Relaxed point defects in Pb4PtZr3O12 (R3c)

Each is one defect in a periodic cell, named by the atoms that it adds and removes. Nearby atoms may have rearranged, and its site needn't be the most stable one. Unless it was free, the lattice is the bulk crystal's, which may come from another functional.

Tl in place of one Pb atom (O48Pb15Pt4TlZr12, charge +1), loosely relaxed in r2SCAN:
80
Lattice="-5.8147 -10.0714 0 -11.6295 0 0 0 -6.7143 -9.5113" pbc="T T T"
Pt -11.627 -6.716 -9.479
Zr -8.638 -11.71 -9.307
Zr -2.986 -11.702 -9.308
Zr -5.813 -6.8 -9.308
Pb -11.639 -13.426 -8.49
O -13.064 -15.685 -8.355
O -8.927 -13.548 -8.355
O -12.862 -11.052 -8.362
O -14.845 -13.496 -8.257
O -10.08 -10.609 -8.263
O -4.131 -6.106 -8.281
O -6.94 -15.712 -8.187
O -7.11 -11.124 -8.162
O -4.238 -10.655 -8.153
O -11.976 -8.253 -8.205
O -10.096 -6.248 -8.231
O -6.078 -8.406 -8.141
Pb -5.849 -13.494 -7.971
Pb -2.842 -8.393 -7.977
Pb -8.749 -8.346 -7.963
Pt -5.811 -10.072 -7.022
Zr -11.631 -10.165 -6.919
Zr -8.641 -5.004 -6.919
Zr -2.99 -4.983 -6.917
Tl -11.632 -6.72 -6.418
O -7.342 -13.937 -5.979
O -13.342 -9.454 -5.998
O -10.437 -8.679 -5.953
O -8.393 -6.834 -5.996
O -2.318 -6.769 -5.966
O -10.532 -4.71 -5.958
O -11.382 -11.753 -5.762
O -5.471 -11.707 -5.835
O -7.388 -9.571 -5.823
O -4.582 -8.969 -5.815
O -4.496 -4.426 -5.761
O -13.22 -14.056 -5.747
Pb -14.624 -11.66 -5.613
Pb -8.593 -11.709 -5.61
Pb -5.839 -6.837 -5.612
Pt -5.814 -3.361 -4.634
Zr -14.395 -8.337 -4.549
Zr -8.842 -8.298 -4.542
Zr -11.647 -3.5 -4.544
Pb -5.818 -10.07 -3.761
O -7.223 -12.331 -3.627
O -14.761 -10.16 -3.627
O -9.029 -10.143 -3.627
O -7.071 -7.714 -3.631
O -4.276 -7.254 -3.634
O -9.945 -2.746 -3.646
O -12.823 -12.366 -3.402
O -6.123 -4.935 -3.406
O -4.279 -2.845 -3.419
O -12.917 -7.776 -3.349
O -10.042 -7.285 -3.332
O -11.906 -5.038 -3.311
Pb -11.648 -10.188 -3.208
Pb -8.614 -4.994 -3.212
Pb -2.996 -4.975 -3.205
Zr -5.795 -6.798 -2.206
Pt -11.625 -6.714 -2.211
Zr -8.808 -1.65 -2.208
Zr -2.842 -1.626 -2.205
Pb -5.819 -3.349 -1.372
O -13.168 -10.651 -1.181
O -7.466 -6.074 -1.199
O -4.388 -5.628 -1.221
O -8.496 -3.462 -1.233
O -2.628 -3.435 -1.199
O -4.575 -1.005 -1.231
O -7.387 -10.656 -1.084
O -5.544 -8.432 -1.101
O -10.367 -1.062 -1.122
O -11.292 -8.313 -0.998
O -13.161 -6.235 -0.971
O -10.432 -5.643 -0.961
Pb -14.456 -8.344 -0.827
Pb -8.809 -8.337 -0.832
Pb -11.622 -3.456 -0.84
